Relaxed structures: P6/mmm YSi2(10-11) on R3c BiFeO3(11-20)

4 cells of YSi2(10-11) on 2 of BiFeO3(11-20), with [2-1-1-3] along [1-10-1]; the film is strained by +3.7% and −1.8% in the plane and −0.9% along its normal. The learned potential PET-MAD placed the film on the substrate, for up to three pairs of terminations. DFT then relaxed up to 6 Å on each side of the interface, with the rest of the substrate held and the rest of the film rigid, and the same atoms of each slab alone.

The strained slab of P6/mmm YSi2(10-11) alone (40 Si and 20 Y atoms), relaxed in r2SCAN+rVV10:
60
Lattice="5.5861 0 0 0.1119 15.76 0 0 0 25.6" pbc="T T F"
Si 4.607 2.406 7.087
Si 0.445 6.346 7.087
Si 1.87 10.286 7.087
Si 3.294 14.226 7.087
Y 1.734 3.544 7.716
Y 3.159 7.484 7.716
Y 4.583 11.424 7.716
Y 0.421 15.364 7.716
Si 3.059 0.771 7.799
Si 4.484 4.711 7.799
Si 0.322 8.651 7.799
Si 1.747 12.591 7.799
Si 1.823 1.313 9.781
Si 3.248 5.253 9.781
Si 4.673 9.193 9.781
Si 0.511 13.133 9.781
Y 4.6 2.47 10.209
Y 0.438 6.411 10.209
Y 1.863 10.351 10.209
Y 3.287 14.291 10.209
Si 1.798 3.574 10.578
Si 3.223 7.514 10.578
Si 4.648 11.454 10.578
Si 0.486 15.394 10.578
Si 4.619 0.344 12.366
Si 0.457 4.284 12.366
Si 1.882 8.224 12.366
Si 3.306 12.164 12.366
Y 1.833 1.46 12.792
Y 3.258 5.401 12.792
Y 4.682 9.341 12.792
Y 0.521 13.28 12.792
Si 4.633 2.578 13.219
Si 0.471 6.518 13.219
Si 1.896 10.458 13.219
Si 3.32 14.398 13.219
Si 3.202 3.242 14.962
Si 4.627 7.182 14.962
Si 0.465 11.122 14.962
Si 1.889 15.062 14.962
Y 4.594 0.395 15.377
Y 0.432 4.335 15.377
Y 1.857 8.275 15.377
Y 3.281 12.215 15.377
Si 1.783 1.545 15.791
Si 3.208 5.485 15.791
Si 4.632 9.425 15.791
Si 0.47 13.365 15.791
Si 0.484 2.105 17.704
Si 1.909 6.045 17.704
Si 3.333 9.985 17.704
Si 4.758 13.925 17.704
Y 3.274 3.249 17.861
Y 4.699 7.189 17.861
Y 0.537 11.129 17.861
Y 1.961 15.069 17.861
Si 4.594 0.429 18.547
Si 0.432 4.369 18.547
Si 1.857 8.309 18.547
Si 3.281 12.249 18.547

The interface (28 Bi, 28 Fe, 84 O, 40 Si and 20 Y atoms), relaxed in r2SCAN+rVV10:
200
Lattice="5.5861 0 0 0.1119 15.76 0 0 0 46.08" pbc="T T F"
O 1.236 6.651 7.031
O 1.292 14.531 7.031
O 1.953 2.045 7.387
O 2.009 9.925 7.387
Bi 2.511 0.028 8.031
O 0.556 4.12 8.034
Bi 2.567 7.908 8.031
O 0.612 12 8.034
Bi 2.807 3.88 8.285
Bi 2.863 11.76 8.285
Fe 0.474 5.918 8.523
Fe 0.53 13.798 8.523
Fe 0.45 2.299 8.647
Fe 0.506 10.179 8.647
O 0.591 0.458 8.958
O 0.647 8.338 8.958
O 2.132 5.901 9.53
O 2.188 13.781 9.53
O 4.46 2.699 9.627
O 4.516 10.579 9.627
O 1.821 2.822 9.954
O 4.902 6.094 9.968
O 1.877 10.702 9.954
O 4.958 13.974 9.968
O 3.373 0.312 10.792
O 3.429 8.192 10.792
Fe 3.127 6.19 11.115
Fe 3.183 14.07 11.115
Bi 0.006 0.077 11.173
Fe 3.163 2.195 11.154
Bi 0.062 7.957 11.173
Fe 3.219 10.075 11.154
Bi 5.613 4.102 11.254
Bi 5.669 11.982 11.254
O 3.432 4.306 11.572
O 3.488 12.186 11.572
O 4.884 2.174 12.276
O 4.94 10.054 12.276
O 1.757 6.551 12.438
O 1.813 14.431 12.438
O 4.549 6.59 12.638
O 4.605 14.471 12.638
O 2.11 2.106 12.785
O 2.166 9.986 12.785
O 0.609 4.245 13.525
O 0.665 12.124 13.525
Bi 2.832 0.027 13.909
Fe 0.333 2.194 13.909
Bi 2.86 3.967 13.909
Fe 0.361 6.134 13.909
Bi 2.888 7.907 13.909
Fe 0.389 10.074 13.909
Bi 2.916 11.847 13.909
Fe 0.417 14.014 13.909
O 0.581 0.304 14.293
O 0.637 8.184 14.293
O 2.138 6.046 15.033
O 2.194 13.926 15.033
O 4.521 2.651 15.18
O 4.577 10.53 15.18
O 1.728 2.651 15.417
O 1.784 10.53 15.417
O 4.931 6.046 15.564
O 4.987 13.926 15.564
O 3.374 0.304 16.304
O 3.43 8.184 16.304
Bi 0.039 0.027 16.688
Fe 3.126 2.194 16.688
Bi 0.067 3.967 16.688
Fe 3.154 6.134 16.688
Bi 0.095 7.907 16.688
Fe 3.182 10.074 16.688
Bi 0.123 11.847 16.688
Fe 3.21 14.014 16.688
O 3.402 4.245 17.072
O 3.458 12.124 17.072
O 4.903 2.106 17.812
O 4.959 9.986 17.812
O 1.756 6.59 17.959
O 1.812 14.471 17.959
O 4.549 6.59 18.196
O 4.605 14.471 18.196
O 2.11 2.106 18.343
O 2.166 9.986 18.343
O 0.609 4.245 19.083
O 0.665 12.124 19.083
Bi 2.832 0.027 19.467
Fe 0.333 2.194 19.467
Bi 2.86 3.967 19.467
Fe 0.361 6.134 19.467
Bi 2.888 7.907 19.467
Fe 0.389 10.074 19.467
Bi 2.916 11.847 19.467
Fe 0.417 14.014 19.467
O 0.581 0.304 19.851
O 0.637 8.184 19.851
O 2.138 6.046 20.591
O 2.194 13.926 20.591
O 4.567 2.671 20.84
O 4.586 10.514 20.764
O 1.746 2.699 20.939
O 1.764 10.546 20.934
O 4.971 6.018 21.194
O 5.048 13.875 21.164
O 3.348 0.26 21.902
O 3.396 8.154 21.85
Fe 3.13 2.127 22.186
Fe 3.128 10.041 22.2
Fe 3.221 14.003 22.191
Bi 0.061 3.94 22.268
Fe 3.113 6.206 22.305
Bi 5.642 7.942 22.338
Bi 5.646 11.772 22.298
Bi 0.22 15.581 22.447
O 3.431 12.081 22.552
O 3.378 4.354 22.677
O 4.788 9.918 23.431
O 1.745 14.176 23.409
O 1.98 2.186 23.682
O 4.689 2.325 23.66
O 1.733 6.754 23.733
O 4.547 14.325 23.747
O 2.013 10.03 23.789
O 4.545 6.784 23.895
Bi 2.626 11.986 24.749
Bi 3.084 3.705 24.885
O 0.365 12.104 24.916
O 0.876 4.13 24.961
Fe 0.256 5.893 24.998
Bi 2.774 8.205 25.01
Bi 2.903 15.702 24.982
O 0.551 0.263 25.056
Fe 0.494 2.153 25.076
Fe 5.386 10.324 25.274
Fe 0.206 14.091 25.304
O 0.802 8.81 25.961
O 2.085 13.938 26.076
O 2.615 1.934 26.164
O 2.81 6.272 26.509
O 2.093 11.181 27.156
Si 1.365 6.349 27.374
Si 3.694 10.68 27.352
Si 4.632 14.642 27.526
Si 0.044 2.735 27.612
Y 0.655 9.435 28.04
Y 4.288 5.622 28.133
Y 1.779 13.375 28.118
Y 2.969 1.661 28.247
Si 3.325 8.569 28.538
Si 0.196 0.553 28.598
Si 1.49 4.303 28.585
Si 4.555 12.487 28.668
Si 4.522 7.816 30.341
Si 0.436 11.698 30.303
Si 1.727 15.668 30.345
Si 2.986 3.849 30.38
Y 1.638 6.656 30.741
Y 0.142 2.724 30.824
Y 3.192 10.597 30.825
Y 4.484 14.568 30.807
Si 4.411 5.573 31.144
Si 2.93 1.625 31.246
Si 0.346 9.494 31.161
Si 1.684 13.465 31.208
Si 4.348 0.891 32.955
Si 0.186 4.831 32.955
Si 1.611 8.771 32.955
Si 3.035 12.711 32.955
Y 2.972 3.714 33.381
Y 4.396 7.654 33.381
Y 0.235 11.594 33.381
Y 1.659 15.534 33.381
Si 0.172 2.596 33.809
Si 1.597 6.537 33.809
Si 3.021 10.476 33.809
Si 4.446 14.416 33.809
Si 1.603 1.933 35.552
Si 3.028 5.873 35.552
Si 4.452 9.813 35.552
Si 0.29 13.753 35.552
Y 4.373 0.839 35.966
Y 0.211 4.779 35.966
Y 1.636 8.719 35.966
Y 3.06 12.659 35.966
Si 3.022 3.629 36.38
Si 4.447 7.569 36.38
Si 0.285 11.509 36.38
Si 1.709 15.449 36.38
Si 4.321 3.07 38.294
Si 0.159 7.01 38.294
Si 1.584 10.95 38.294
Si 3.009 14.889 38.294
Y 1.531 1.926 38.451
Y 2.956 5.866 38.451
Y 4.38 9.806 38.451
Y 0.218 13.745 38.451
Si 4.373 0.806 39.137
Si 0.211 4.746 39.137
Si 1.636 8.686 39.137
Si 3.06 12.626 39.137

The interface (28 Bi, 28 Fe, 84 O, 40 Si and 20 Y atoms), relaxed in r2SCAN+rVV10:
200
Lattice="5.5861 0 0 0.1119 15.76 0 0 0 46.08" pbc="T T F"
O 1.522 2.334 7.031
O 1.578 10.214 7.031
O 3.666 6.381 7.189
O 3.722 14.261 7.189
O 0.535 4.787 7.505
O 0.591 12.667 7.505
Bi 2.455 4.112 7.878
Bi 2.511 11.992 7.878
Fe 5.257 6.23 8.091
Fe 5.313 14.11 8.091
Bi 2.62 0.006 8.32
O 0.269 0.144 8.311
Fe 0.297 2.053 8.317
Bi 2.676 7.886 8.32
O 0.325 8.024 8.311
Fe 0.353 9.933 8.317
O 4.515 2.692 9.356
O 4.571 10.572 9.356
O 2.014 6.145 9.454
O 2.07 14.025 9.454
O 1.663 2.657 9.681
O 1.719 10.537 9.681
O 4.798 6.052 9.919
O 4.854 13.932 9.919
O 3.372 0.372 10.557
O 3.428 8.252 10.557
Fe 3.112 2.246 10.908
Bi 0.065 3.957 10.935
Fe 3.168 10.126 10.908
Bi 0.121 11.837 10.935
Fe 3.115 6.069 10.963
Bi 0.062 7.845 10.975
Fe 3.171 13.949 10.963
Bi 0.118 15.725 10.975
O 3.373 4.194 11.325
O 3.429 12.075 11.325
O 4.91 2.113 12.056
O 4.966 9.993 12.056
O 1.757 6.564 12.257
O 1.813 14.444 12.257
O 4.549 6.59 12.439
O 4.605 14.471 12.439
O 2.11 2.106 12.586
O 2.166 9.986 12.586
O 0.609 4.245 13.326
O 0.665 12.124 13.326
Bi 2.832 0.027 13.71
Fe 0.333 2.194 13.71
Bi 2.86 3.967 13.71
Fe 0.361 6.134 13.71
Bi 2.888 7.907 13.71
Fe 0.389 10.074 13.71
Bi 2.916 11.847 13.71
Fe 0.417 14.014 13.71
O 0.581 0.304 14.094
O 0.637 8.184 14.094
O 2.138 6.046 14.834
O 2.194 13.926 14.834
O 4.521 2.651 14.981
O 4.577 10.53 14.981
O 1.728 2.651 15.218
O 1.784 10.53 15.218
O 4.931 6.046 15.365
O 4.987 13.926 15.365
O 3.374 0.304 16.105
O 3.43 8.184 16.105
Bi 0.039 0.027 16.489
Fe 3.126 2.194 16.489
Bi 0.067 3.967 16.489
Fe 3.154 6.134 16.489
Bi 0.095 7.907 16.489
Fe 3.182 10.074 16.489
Bi 0.123 11.847 16.489
Fe 3.21 14.014 16.489
O 3.402 4.245 16.873
O 3.458 12.124 16.873
O 4.903 2.106 17.613
O 4.959 9.986 17.613
O 1.756 6.59 17.76
O 1.812 14.471 17.76
O 4.549 6.59 17.997
O 4.605 14.471 17.997
O 2.11 2.106 18.144
O 2.166 9.986 18.144
O 0.609 4.245 18.884
O 0.665 12.124 18.884
Bi 2.832 0.027 19.268
Fe 0.333 2.194 19.268
Bi 2.86 3.967 19.268
Fe 0.361 6.134 19.268
Bi 2.888 7.907 19.268
Fe 0.389 10.074 19.268
Bi 2.916 11.847 19.268
Fe 0.417 14.014 19.268
O 0.581 0.304 19.652
O 0.637 8.184 19.652
O 2.138 6.046 20.392
O 2.194 13.926 20.392
O 4.575 10.56 20.501
O 4.544 2.659 20.551
O 1.721 2.671 20.752
O 1.817 10.503 20.79
O 4.95 5.997 20.917
O 4.978 13.952 20.924
O 3.321 0.311 21.634
O 3.502 8.166 21.734
Bi 0.124 11.842 21.941
Bi 5.545 0.039 21.997
Bi 0.068 3.931 21.965
Fe 3.208 6.168 21.982
Fe 3.067 2.164 22.098
Bi 0.143 7.828 22.14
Fe 3.206 10.125 22.111
Fe 3.155 13.994 22.134
O 3.409 4.256 22.329
O 3.53 12.122 22.427
O 5.061 9.899 23.009
O 4.82 2.151 23.175
O 1.649 14.362 23.249
O 1.959 6.364 23.43
O 1.934 2.309 23.624
O 4.649 6.539 23.635
O 4.494 14.589 23.582
O 2.301 10.053 23.844
Fe 0.326 13.756 24.446
Bi 2.842 4.25 24.54
O 0.521 11.937 24.489
Fe 0.376 10.013 24.686
Fe 0.254 2.47 24.768
O 0.613 4.349 24.802
Bi 3.053 7.843 24.818
O 0.821 8.193 24.982
Fe 0.468 6.278 25.113
Bi 2.579 0.124 25.279
Bi 2.988 11.637 25.272
O 4.217 2.489 25.875
O 4.439 10.098 25.886
O 2.474 6.071 25.982
O 1.006 14.498 25.997
O 1.252 1.595 26.133
Si 4.141 3.067 27.433
Si 5.551 6.919 27.596
Si 1.6 11.002 27.659
Si 3.279 15.031 27.816
Y 4.407 9.809 28.05
Y 0.44 13.922 28.016
Y 2.852 5.82 28.09
Y 1.533 1.957 28.237
Si 1.587 8.589 28.287
Si 3.207 12.651 28.346
Si 0.06 4.655 28.404
Si 4.359 1.032 28.684
Si 1.472 4.192 30.302
Si 2.853 8.093 30.252
Si 4.368 12.018 30.293
Si 0.156 0.251 30.373
Y 0.054 6.953 30.708
Y 1.545 10.859 30.737
Y 3.014 14.828 30.768
Y 4.253 3.071 30.853
Si 4.319 9.751 31.088
Si 0.225 13.719 31.064
Si 1.463 1.982 31.2
Si 2.858 5.883 31.154
Si 2.791 1.178 32.917
Si 4.216 5.118 32.917
Si 5.64 9.058 32.917
Si 1.478 12.998 32.917
Y 5.577 0.061 33.343
Y 1.415 4.001 33.343
Y 2.84 7.941 33.343
Y 4.264 11.881 33.343
Si 4.201 2.883 33.77
Si 5.626 6.823 33.77
Si 1.464 10.763 33.77
Si 2.889 14.703 33.77
Si 0.046 2.219 35.514
Si 1.471 6.159 35.514
Si 2.895 10.099 35.514
Si 4.32 14.039 35.514
Y 2.816 1.126 35.928
Y 4.241 5.066 35.928
Y 0.079 9.006 35.928
Y 1.503 12.946 35.928
Si 1.465 3.916 36.342
Si 2.89 7.856 36.342
Si 4.314 11.796 36.342
Si 0.153 15.736 36.342
Si 2.764 3.356 38.256
Si 4.189 7.296 38.256
Si 5.613 11.236 38.256
Si 1.452 15.176 38.256
Y 5.56 2.212 38.413
Y 1.399 6.152 38.413
Y 2.823 10.092 38.413
Y 4.248 14.032 38.413
Si 2.816 1.093 39.099
Si 4.241 5.033 39.099
Si 0.079 8.973 39.099
Si 1.504 12.913 39.099
